Relaxed point defects in La2MgRuO6 (R-3)

Each is one defect in a periodic cell, named by the atoms that it adds and removes. Nearby atoms may have rearranged, and its site needn't be the most stable one. Unless it was free, the lattice is the bulk crystal's, which may come from another functional.

One interstitial Cu atom (CuLa14Mg7O42Ru7, net moment 13 μB), relaxed in r2SCAN with the lattice free:
71
Lattice="-5.5164 6.54 4.6289 -8.3829 -1.7109 -4.6552 -2.7982 -8.1256 4.5042" pbc="T T T"
O -8.262 -0.284 -3.144
Cu -8.392 -3.326 -2.379
O -11.257 -1.482 -1.578
O -5.909 -1.508 -1.397
O -9.556 -3.543 -1
O -6.62 -4.258 -0.825
La -8.367 -1.205 -0.82
O -9.526 0.903 -0.788
Mg -11.151 -0.056 -0.064
Mg -8.363 -4.923 -0.041
Mg -5.547 0.015 -0.047
O -10.036 -5.726 0.748
O -12.775 -1.016 0.659
O -1.782 -0.684 0.723
O -12.745 3.43 0.872
O -10.059 4.105 0.917
La -11.188 -3.321 1.037
La -2.692 1.568 1.034
La -8.536 -8.236 1.072
O -12.744 -6.163 1.083
O -7.244 -6.215 1.068
La -5.548 -3.339 1.119
O -4.395 -1.253 1.1
O -7.172 -0.475 1.109
O -7.193 3.619 1.129
O -9.96 -1.231 1.154
O -5.17 1.569 1.229
O -2.493 -3.434 1.294
O -8.053 -3.377 1.397
O -11.044 1.369 1.449
La -8.522 1.682 1.358
Ru -11.186 -6.519 2.19
Ru -5.6 -6.534 2.201
Ru -13.913 -1.719 2.186
Ru -2.713 -1.6 2.235
Ru -5.569 3.234 2.214
Ru -8.35 -1.636 2.312
Ru -11.205 3.198 2.292
O -11.354 -4.706 3.02
O -14.039 0.171 3.015
O -5.865 4.975 3.13
O -5.851 -4.771 3.181
La -5.396 -0.084 3.168
O -9.599 -6.958 3.272
O -3.956 -6.852 3.334
La -13.912 -4.917 3.339
La -2.664 -4.832 3.33
O -12.355 -2.076 3.293
O -8.748 0.029 3.297
La -8.344 -4.852 3.414
O -6.725 -2.021 3.398
O -6.746 2.073 3.417
O -3.958 2.829 3.373
O -9.523 2.851 3.426
La -8.37 4.937 3.408
O -6.708 -7.493 3.471
La -11.226 0.03 3.492
O -9.462 -2.657 3.592
O -15.063 -2.513 3.628
O -3.859 -2.507 3.61
Mg -11.171 -3.279 4.483
Mg -5.545 -3.249 4.548
Mg -8.371 1.583 4.573
La -5.552 2.803 5.347
O -7.255 -3.871 5.439
La -8.373 -1.676 5.616
O -10.008 0.966 5.56
O -10.865 -1.756 5.849
O -7.118 0.431 5.759
O -5.362 -1.821 6.01
Mg -8.354 -1.604 9.072
